Relaxed structures from a DFT study of the gas-phase oxidative addition MoCp(CO)(NO) + HCl → MoHCpCl(CO)(NO)

They can include metastable forms and fragments. Learned potentials proposed many of the starting structures.

A free molecule (6 C, 1 Cl, 6 H, 1 Mo, 1 N and 2 O atoms, singlet), relaxed in ωB97X-D3(BJ):
17
pbc="F F F"
Mo 0.653 -0.356 -0.035
C -0.833 0.949 1.139
H -0.519 1.412 2.074
C -1.429 -0.339 0.996
H -1.652 -1.04 1.798
C -1.689 -0.539 -0.39
H -2.094 -1.448 -0.829
C -1.252 0.6 -1.107
H -1.312 0.746 -2.185
C -0.718 1.526 -0.158
H -0.328 2.517 -0.382
C 2.172 -0.481 -1.433
O 3.02 -0.525 -2.183
Cl 0.557 -2.658 -0.795
H 1.571 1.023 -0.318
N 1.659 -0.647 1.39
O 2.194 -0.741 2.418

The reactants' complex (6 C, 1 Cl, 6 H, 1 Mo, 1 N and 2 O atoms, singlet), relaxed in ωB97X-D3(BJ):
17
pbc="F F F"
Mo -0.281 -0.477 0.428
C -0.217 0.617 -1.573
H -0.711 0.23 -2.462
C 1.161 0.42 -1.214
H 1.888 -0.178 -1.764
C 1.41 1.163 -0.035
H 2.357 1.194 0.506
C 0.219 1.837 0.351
H 0.104 2.511 1.198
C -0.788 1.496 -0.606
H -1.816 1.857 -0.604
C -0.517 -2.22 -0.441
O -0.693 -3.195 -1.033
N -1.846 -0.64 1.246
O -2.925 -0.654 1.712
Cl 1.181 -1.369 2.287
H 1.474 -2.59 2.005

The products' complex (6 C, 1 Cl, 6 H, 1 Mo, 1 N and 2 O atoms, singlet), relaxed in ωB97X-D3(BJ):
17
pbc="F F F"
Mo -0.661 -0.484 0.11
C 1.163 0.749 0.785
H 1.663 0.497 1.719
C 0.071 1.66 0.633
H -0.405 2.233 1.428
C -0.262 1.703 -0.75
H -1.087 2.266 -1.182
C 0.588 0.816 -1.452
H 0.572 0.619 -2.524
C 1.476 0.226 -0.498
H 2.266 -0.492 -0.718
C 0.053 -2.234 -0.353
O 0.608 -3.225 -0.609
N -0.959 -1.048 1.767
O -0.969 -1.305 2.9
Cl -2.894 0.027 -0.552
H -1.224 -2.009 -0.704
